Relaxed structures from a DFT study of the reaction O-GaMe2* + H2O → O-GaMe(OH)* + CH4 (co-reactant's ligand exchange; following O-H* + GaMe3 → O-GaMe2* + CH4; the grafted Ga is bonded to one O and one OH of the surface) on hydroxylated wurtzite ZnO(0001), with 5.6 bridging OH per nm²

They can include metastable forms and reference structures, such as a clean host or a free molecule. Learned potentials proposed many of the starting structures, and made any amorphous part.

A slab (CGaH15O55Zn48), relaxed in r2SCAN+rVV10 with the first 54 atoms held:
120
Lattice="11.174 0 0 -5.587 9.677 0 0 0 27.5" pbc="T T F"
H 0.863 1.576 6
H 6.45 1.576 6
H 0.863 4.802 6
H 6.45 4.802 6
H 0.863 8.027 6
H 6.45 8.027 6
O 0.86 1.577 6.964
O 6.447 1.577 6.964
O 3.672 3.197 6.997
O 9.259 3.197 6.997
O 0.86 4.803 6.964
O 6.447 4.803 6.964
O -1.915 6.423 6.997
O 3.672 6.423 6.997
O 0.86 8.028 6.964
O 6.447 8.029 6.964
O -1.915 9.648 6.997
O 3.672 9.648 6.997
Zn 4.475 1.585 7.592
Zn 10.062 1.585 7.592
Zn 1.898 3.19 7.626
Zn 7.486 3.19 7.626
Zn -1.112 4.81 7.592
Zn 4.475 4.81 7.592
Zn -3.688 6.416 7.626
Zn 1.898 6.416 7.626
Zn -1.112 8.036 7.592
Zn 4.475 8.036 7.592
Zn -3.688 9.642 7.626
Zn 1.898 9.642 7.626
O 4.606 1.587 9.586
O 10.193 1.587 9.586
O 1.752 3.179 9.559
O 7.339 3.179 9.559
O -0.981 4.812 9.586
O 4.606 4.812 9.586
O 1.752 6.405 9.559
O 7.339 6.405 9.559
O -0.981 8.038 9.586
O 4.606 8.038 9.586
O -3.836 9.63 9.559
O 1.752 9.63 9.559
Zn 3.638 3.2 10.166
Zn 9.225 3.2 10.166
Zn -1.949 6.425 10.166
Zn 3.638 6.425 10.166
Zn -1.949 9.651 10.166
Zn 3.638 9.651 10.166
Zn 0.864 1.565 10.272
Zn 6.451 1.565 10.272
Zn 0.864 4.791 10.272
Zn 6.451 4.79 10.272
Zn 0.864 8.016 10.272
Zn 6.451 8.016 10.272
O 9.232 0.001 12.122
O 3.602 3.167 12.142
O 9.164 3.224 12.138
O 3.566 6.403 12.145
O -1.999 6.452 12.123
O -1.974 9.641 12.119
O 0.875 1.581 12.227
O 6.467 1.606 12.215
O 6.461 4.774 12.231
O 0.903 8.027 12.235
O 6.433 7.97 12.203
O 0.889 4.79 12.252
Zn 4.578 1.561 12.748
Zn 10.138 1.635 12.723
Zn -1.044 4.837 12.692
Zn 4.557 4.795 12.706
Zn -1.014 8.038 12.733
Zn 4.533 8.024 12.695
Zn -3.813 9.59 12.806
Zn 7.399 0.003 12.865
Zn 1.807 3.171 12.934
Zn 7.368 6.383 12.934
Zn 7.369 3.182 13.017
Zn 1.767 6.413 12.973
O 4.483 4.772 14.64
O -1.044 4.959 14.613
O 4.466 8.036 14.629
O 4.562 1.489 14.683
O -1.003 1.746 14.674
O -0.978 8.073 14.664
O 7.518 0.083 14.805
O -3.87 9.504 14.756
O 7.348 6.376 14.913
O 1.817 3.106 14.989
O 7.403 3.198 15.01
O 1.734 6.408 15.051
Zn 9.379 0.064 15.286
Zn 3.689 6.401 15.345
Zn -1.984 9.613 15.312
Zn 0.795 1.438 15.361
Zn 3.76 3.117 15.37
Zn -1.868 3.353 15.405
Zn -1.929 6.522 15.369
Zn 0.713 4.719 15.454
Zn 6.24 7.947 15.494
Zn 0.855 8.191 15.453
Zn 6.253 4.763 15.583
Zn 6.294 1.46 15.722
O 10.995 0.057 16.667
O 5.299 3.116 16.732
O 5.277 6.402 16.686
O -0.519 3.91 16.879
O 0.385 9.417 16.909
O -1.315 6.929 17.242
O -2.363 9.63 17.291
H -0.202 3.283 17.536
H -3.248 9.31 17.496
H 10.807 0.137 17.607
H 5.179 6.429 17.641
H 5.15 3.066 17.68
H -1.043 6.126 17.705
Ga -0.866 8.671 17.99
C -0.721 8.572 19.932
H 0.226 8.116 20.223
H -1.532 7.984 20.363
H -0.755 9.574 20.362

A slab (CGaH15O55Zn48), relaxed in r2SCAN+rVV10 with the first 54 atoms held:
120
Lattice="11.174 0 0 -5.587 9.677 0 0 0 27.5" pbc="T T F"
H 0.863 1.576 6
H 6.45 1.576 6
H 0.863 4.802 6
H 6.45 4.802 6
H 0.863 8.027 6
H 6.45 8.027 6
O 0.86 1.577 6.964
O 6.447 1.577 6.964
O 3.672 3.197 6.997
O 9.259 3.197 6.997
O 0.86 4.803 6.964
O 6.447 4.803 6.964
O -1.915 6.423 6.997
O 3.672 6.423 6.997
O 0.86 8.028 6.964
O 6.447 8.029 6.964
O -1.915 9.648 6.997
O 3.672 9.648 6.997
Zn 4.475 1.585 7.592
Zn 10.062 1.585 7.592
Zn 1.898 3.19 7.626
Zn 7.486 3.19 7.626
Zn -1.112 4.81 7.592
Zn 4.475 4.81 7.592
Zn -3.688 6.416 7.626
Zn 1.898 6.416 7.626
Zn -1.112 8.036 7.592
Zn 4.475 8.036 7.592
Zn -3.688 9.642 7.626
Zn 1.898 9.642 7.626
O 4.606 1.587 9.586
O 10.193 1.587 9.586
O 1.752 3.179 9.559
O 7.339 3.179 9.559
O -0.981 4.812 9.586
O 4.606 4.812 9.586
O 1.752 6.405 9.559
O 7.339 6.405 9.559
O -0.981 8.038 9.586
O 4.606 8.038 9.586
O -3.836 9.63 9.559
O 1.752 9.63 9.559
Zn 3.638 3.2 10.166
Zn 9.225 3.2 10.166
Zn -1.949 6.425 10.166
Zn 3.638 6.425 10.166
Zn -1.949 9.651 10.166
Zn 3.638 9.651 10.166
Zn 0.864 1.565 10.272
Zn 6.451 1.565 10.272
Zn 0.864 4.791 10.272
Zn 6.451 4.79 10.272
Zn 0.864 8.016 10.272
Zn 6.451 8.016 10.272
O 3.62 3.167 12.131
O 9.169 3.232 12.144
O -1.99 6.443 12.138
O 3.563 6.4 12.142
O -1.992 9.636 12.129
O 3.635 9.66 12.113
O 0.877 1.583 12.206
O 6.473 1.604 12.212
O 6.467 4.783 12.231
O 0.889 8.025 12.239
O 6.443 7.985 12.208
O 0.881 4.793 12.259
Zn 4.581 1.553 12.734
Zn 10.144 1.618 12.686
Zn -1.041 4.836 12.732
Zn 4.56 4.796 12.703
Zn 4.54 8.018 12.689
Zn -1.024 8.043 12.751
Zn 1.818 3.16 12.908
Zn 7.368 6.394 12.936
Zn -3.834 9.615 12.856
Zn 1.81 9.675 12.865
Zn 7.366 3.184 13.005
Zn 1.769 6.417 12.97
O 10.154 1.684 14.614
O 4.504 4.772 14.636
O 4.47 8.009 14.618
O 4.588 1.476 14.667
O -1.034 4.931 14.69
O -0.998 8.078 14.693
O 7.508 0.066 14.805
O -3.92 9.582 14.806
O 1.871 3.107 14.914
O 7.349 6.396 14.92
O 7.4 3.2 15.005
O 1.733 6.406 15.058
Zn 9.374 0.029 15.277
Zn 3.785 3.106 15.348
Zn -1.867 3.272 15.344
Zn 3.695 6.388 15.348
Zn -2.027 9.641 15.286
Zn 0.77 4.678 15.406
Zn -1.934 6.518 15.383
Zn 0.719 1.547 15.523
Zn 6.236 7.98 15.504
Zn 0.847 8.189 15.466
Zn 6.262 4.774 15.579
Zn 6.299 1.454 15.719
O 10.936 0.014 16.69
O 5.31 3.105 16.729
O -0.231 3.335 16.688
O 5.282 6.393 16.696
O 0.402 9.422 16.93
O 3.226 0.11 17.28
O -1.378 7.007 17.275
H -3.252 9.482 17.487
H 10.705 0.077 17.622
H -0.265 3.377 17.647
H 5.126 3.042 17.67
H 5.179 6.42 17.651
H -1.493 6.352 17.968
Ga -0.908 8.775 17.987
C -0.846 8.631 19.935
H -0.102 7.897 20.245
H -1.814 8.331 20.339
H -0.575 9.589 20.38

A slab (CGaH15O55Zn48), relaxed in r2SCAN+rVV10 with the first 54 atoms held:
120
Lattice="11.174 0 0 -5.587 9.677 0 0 0 27.5" pbc="T T F"
H 0.863 1.576 6
H 6.45 1.576 6
H 0.863 4.802 6
H 6.45 4.802 6
H 0.863 8.027 6
H 6.45 8.027 6
O 0.86 1.577 6.964
O 6.447 1.577 6.964
O 3.672 3.197 6.997
O 9.259 3.197 6.997
O 0.86 4.803 6.964
O 6.447 4.803 6.964
O -1.915 6.423 6.997
O 3.672 6.423 6.997
O 0.86 8.028 6.964
O 6.447 8.029 6.964
O -1.915 9.648 6.997
O 3.672 9.648 6.997
Zn 4.475 1.585 7.592
Zn 10.062 1.585 7.592
Zn 1.898 3.19 7.626
Zn 7.486 3.19 7.626
Zn -1.112 4.81 7.592
Zn 4.475 4.81 7.592
Zn -3.688 6.416 7.626
Zn 1.898 6.416 7.626
Zn -1.112 8.036 7.592
Zn 4.475 8.036 7.592
Zn -3.688 9.642 7.626
Zn 1.898 9.642 7.626
O 4.606 1.587 9.586
O 10.193 1.587 9.586
O 1.752 3.179 9.559
O 7.339 3.179 9.559
O -0.981 4.812 9.586
O 4.606 4.812 9.586
O 1.752 6.405 9.559
O 7.339 6.405 9.559
O -0.981 8.038 9.586
O 4.606 8.038 9.586
O -3.836 9.63 9.559
O 1.752 9.63 9.559
Zn 3.638 3.2 10.166
Zn 9.225 3.2 10.166
Zn -1.949 6.425 10.166
Zn 3.638 6.425 10.166
Zn -1.949 9.651 10.166
Zn 3.638 9.651 10.166
Zn 0.864 1.565 10.272
Zn 6.451 1.565 10.272
Zn 0.864 4.791 10.272
Zn 6.451 4.79 10.272
Zn 0.864 8.016 10.272
Zn 6.451 8.016 10.272
O 9.231 0 12.122
O 3.603 3.167 12.142
O 9.163 3.224 12.138
O 3.565 6.403 12.145
O -1.999 6.452 12.123
O -1.975 9.641 12.12
O 0.875 1.581 12.227
O 6.467 1.605 12.215
O 6.46 4.773 12.232
O 0.902 8.027 12.234
O 6.433 7.97 12.203
O 0.889 4.79 12.252
Zn 4.578 1.561 12.748
Zn 10.138 1.635 12.722
Zn -1.044 4.837 12.691
Zn 4.556 4.795 12.707
Zn -1.014 8.038 12.733
Zn 4.533 8.024 12.695
Zn -3.813 9.59 12.807
Zn 7.399 0.002 12.866
Zn 1.807 3.171 12.934
Zn 7.368 6.382 12.933
Zn 7.369 3.181 13.017
Zn 1.767 6.413 12.974
O 4.483 4.772 14.641
O -1.044 4.957 14.613
O 4.465 8.035 14.628
O 4.563 1.489 14.683
O -1.004 1.746 14.672
O -0.978 8.075 14.664
O 7.516 0.082 14.807
O -3.871 9.505 14.757
O 7.347 6.376 14.911
O 1.817 3.106 14.989
O 7.402 3.197 15.01
O 1.733 6.407 15.053
Zn 9.379 0.063 15.287
Zn 3.689 6.401 15.348
Zn -1.986 9.614 15.311
Zn 0.794 1.439 15.36
Zn 3.76 3.117 15.372
Zn -1.869 3.351 15.405
Zn -1.93 6.521 15.365
Zn 0.712 4.719 15.456
Zn 6.239 7.947 15.493
Zn 0.854 8.19 15.457
Zn 6.253 4.763 15.582
Zn 6.294 1.459 15.723
O 10.992 0.057 16.667
O 5.298 3.116 16.733
O 5.278 6.403 16.688
O -0.518 3.906 16.879
O 0.387 9.415 16.915
O -1.312 6.927 17.235
O -2.362 9.634 17.289
H -0.202 3.279 17.537
H -3.248 9.315 17.493
H 10.798 0.135 17.606
H 5.187 6.432 17.644
H 5.148 3.069 17.681
H -1.053 6.126 17.707
Ga -0.869 8.668 17.989
C -0.748 8.539 19.931
H 0.042 7.846 20.224
H -1.688 8.181 20.354
H -0.522 9.512 20.367

A slab (CGaH15O55Zn48), relaxed in r2SCAN+rVV10 with the first 54 atoms held:
120
Lattice="11.174 0 0 -5.587 9.677 0 0 0 27.5" pbc="T T F"
H 0.863 1.576 6
H 6.45 1.576 6
H 0.863 4.802 6
H 6.45 4.802 6
H 0.863 8.027 6
H 6.45 8.027 6
O 0.86 1.577 6.964
O 6.447 1.577 6.964
O 3.672 3.197 6.997
O 9.259 3.197 6.997
O 0.86 4.803 6.964
O 6.447 4.803 6.964
O -1.915 6.423 6.997
O 3.672 6.423 6.997
O 0.86 8.028 6.964
O 6.447 8.029 6.964
O -1.915 9.648 6.997
O 3.672 9.648 6.997
Zn 4.475 1.585 7.592
Zn 10.062 1.585 7.592
Zn 1.898 3.19 7.626
Zn 7.486 3.19 7.626
Zn -1.112 4.81 7.592
Zn 4.475 4.81 7.592
Zn -3.688 6.416 7.626
Zn 1.898 6.416 7.626
Zn -1.112 8.036 7.592
Zn 4.475 8.036 7.592
Zn -3.688 9.642 7.626
Zn 1.898 9.642 7.626
O 4.606 1.587 9.586
O 10.193 1.587 9.586
O 1.752 3.179 9.559
O 7.339 3.179 9.559
O -0.981 4.812 9.586
O 4.606 4.812 9.586
O 1.752 6.405 9.559
O 7.339 6.405 9.559
O -0.981 8.038 9.586
O 4.606 8.038 9.586
O -3.836 9.63 9.559
O 1.752 9.63 9.559
Zn 3.638 3.2 10.166
Zn 9.225 3.2 10.166
Zn -1.949 6.425 10.166
Zn 3.638 6.425 10.166
Zn -1.949 9.651 10.166
Zn 3.638 9.651 10.166
Zn 0.864 1.565 10.272
Zn 6.451 1.565 10.272
Zn 0.864 4.791 10.272
Zn 6.451 4.79 10.272
Zn 0.864 8.016 10.272
Zn 6.451 8.016 10.272
O 9.194 0.012 12.145
O 9.205 3.211 12.127
O -2.007 6.367 12.108
O 3.612 6.425 12.131
O -1.976 9.622 12.117
O 6.442 1.592 12.236
O 3.576 3.145 12.16
O 6.415 4.791 12.195
O 0.909 8.061 12.22
O 6.456 8.052 12.206
O 0.894 1.555 12.266
O 0.899 4.798 12.251
Zn -1.029 7.989 12.632
Zn 4.526 4.781 12.711
Zn 4.556 8.054 12.701
Zn 4.542 1.537 12.77
Zn 10.153 1.62 12.756
Zn -1.017 4.807 12.78
Zn 7.385 0.005 12.926
Zn 7.386 3.222 12.878
Zn 1.798 6.438 12.904
Zn 7.333 6.407 12.852
Zn 1.775 3.178 12.978
Zn -3.754 9.6 12.955
O -1.01 7.833 14.522
O 4.424 4.739 14.643
O 4.516 8.099 14.631
O 4.515 1.404 14.731
O 10.155 1.71 14.71
O -0.978 4.816 14.716
O 7.367 3.286 14.832
O 7.238 6.387 14.786
O 1.841 6.525 14.904
O 7.403 0.097 14.96
O -3.668 9.523 14.951
O 1.753 3.147 15.064
Zn 9.332 0.051 15.344
Zn -2.046 6.37 15.276
Zn 3.746 6.441 15.321
Zn 0.799 1.414 15.414
Zn 6.338 1.719 15.414
Zn 3.709 3.082 15.369
Zn 0.764 8.111 15.409
Zn 9.238 3.276 15.488
Zn 6.226 4.816 15.53
Zn 0.822 4.918 15.496
Zn -1.739 9.376 15.494
Zn 6.288 7.984 15.564
O 10.962 0.047 16.674
O 5.352 3.103 16.667
O 5.295 6.416 16.666
O -0.381 8.717 16.898
O -1.757 3.798 17.34
O 0.372 5.639 17.311
O -2.3 6.522 17.253
H -2.331 5.569 17.494
H 10.919 0.111 17.632
H 5.304 3.019 17.623
H -0.243 4.922 17.581
H 5.205 6.404 17.623
Ga -0.658 7.214 17.928
H 9.13 3.158 17.996
C -0.499 7.343 19.867
H 0.479 7.736 20.145
H -0.617 6.36 20.324
H -1.264 8.008 20.268
